Relaxed point defects in Ta4AlC3 (P63/mmc)

Each is one defect in a periodic cell, named by the atoms that it adds and removes. Nearby atoms may have rearranged, and its site needn't be the most stable one. Unless it was free, the lattice is the bulk crystal's, which may come from another functional.

One interstitial H atom (Al14C42HTa56), relaxed in PBEsol with the lattice free:
113
Lattice="6.2255 5.3914 0 1.5564 -8.0871 0 0 0 -24.0506" pbc="T T T"
Ta 1.556 -6.289 -22.733
Ta 3.113 -3.589 -22.744
Ta 6.228 -3.587 -22.733
Ta 1.553 -0.892 -22.733
Ta 4.669 -0.894 -22.74
Ta 3.112 1.802 -22.74
Ta 6.225 1.803 -22.74
C 1.558 -4.488 -21.473
C 4.668 -4.486 -21.473
C 3.111 -1.793 -21.473
C 6.234 -1.796 -21.459
C 1.548 0.898 -21.459
C 4.669 0.904 -21.475
C 6.225 3.609 -21.459
Ta 3.114 -5.385 -20.287
Ta 1.557 -2.692 -20.287
Ta 4.667 -2.69 -20.287
Ta 3.116 0.004 -20.289
Ta 6.225 0.008 -20.289
Ta 4.666 2.699 -20.289
Ta 1.556 -8.082 -20.236
H 1.556 -8.082 -18.052
Al 1.554 -6.059 -18.052
Al 6.031 -3.704 -18.052
Al 3.113 -3.589 -18.052
Al 1.753 -1.004 -18.052
Al 4.725 -0.888 -18.052
Al 3.089 1.751 -18.052
Al 6.193 1.848 -18.052
Ta 1.556 -8.082 -15.867
Ta 3.114 -5.385 -15.816
Ta 1.557 -2.692 -15.816
Ta 4.667 -2.69 -15.816
Ta 3.116 0.004 -15.814
Ta 6.225 0.008 -15.814
Ta 4.666 2.699 -15.814
C 1.558 -4.488 -14.631
C 4.668 -4.486 -14.631
C 3.111 -1.793 -14.631
C 6.234 -1.796 -14.644
C 1.548 0.898 -14.644
C 4.669 0.904 -14.628
C 6.225 3.609 -14.644
Ta 1.556 -6.289 -13.37
Ta 3.113 -3.589 -13.36
Ta 6.228 -3.587 -13.37
Ta 1.553 -0.892 -13.37
Ta 4.669 -0.894 -13.363
Ta 3.112 1.802 -13.363
Ta 6.225 1.803 -13.363
C 1.556 -8.082 -12.04
C 3.111 -5.387 -12.039
C 1.556 -2.689 -12.039
C 4.671 -2.691 -12.039
C 3.113 0.004 -12.04
C 6.226 0.006 -12.04
C 4.668 2.701 -12.04
Ta 1.556 -4.488 -10.713
Ta 4.669 -4.487 -10.713
Ta 3.112 -1.792 -10.713
Ta 6.226 -1.792 -10.714
Ta 1.556 0.903 -10.714
Ta 4.669 0.904 -10.712
Ta 6.225 3.6 -10.714
C 1.556 -6.285 -9.442
C 3.113 -3.589 -9.442
C 6.225 -3.589 -9.442
C 1.556 -0.893 -9.442
C 4.669 -0.894 -9.442
C 3.112 1.802 -9.442
C 6.225 1.803 -9.442
Ta 1.556 -8.082 -8.257
Ta 3.113 -5.386 -8.257
Ta 1.556 -2.691 -8.257
Ta 4.669 -2.69 -8.257
Ta 3.113 0.005 -8.257
Ta 6.225 0.005 -8.257
Ta 4.669 2.701 -8.257
Al 1.557 -4.488 -6.026
Al 4.669 -4.487 -6.026
Al 3.112 -1.792 -6.026
Al 6.225 -1.791 -6.026
Al 1.557 0.903 -6.026
Al 4.669 0.904 -6.026
Al 6.225 3.599 -6.026
Ta 1.556 -8.082 -3.796
Ta 3.113 -5.386 -3.796
Ta 1.556 -2.691 -3.796
Ta 4.669 -2.69 -3.796
Ta 3.113 0.005 -3.796
Ta 6.225 0.005 -3.796
Ta 4.669 2.701 -3.796
C 1.556 -6.285 -2.61
C 3.113 -3.589 -2.611
C 6.225 -3.589 -2.61
C 1.556 -0.893 -2.61
C 4.669 -0.894 -2.611
C 3.112 1.802 -2.611
C 6.225 1.803 -2.611
Ta 1.556 -4.488 -1.34
Ta 4.669 -4.487 -1.34
Ta 3.112 -1.792 -1.34
Ta 6.226 -1.792 -1.339
Ta 1.556 0.903 -1.339
Ta 4.669 0.904 -1.341
Ta 6.225 3.6 -1.339
C 1.556 -8.082 -0.013
C 3.111 -5.387 -0.014
C 1.556 -2.689 -0.014
C 4.671 -2.691 -0.014
C 3.113 0.004 -0.012
C 6.226 0.006 -0.012
C 4.668 2.701 -0.012
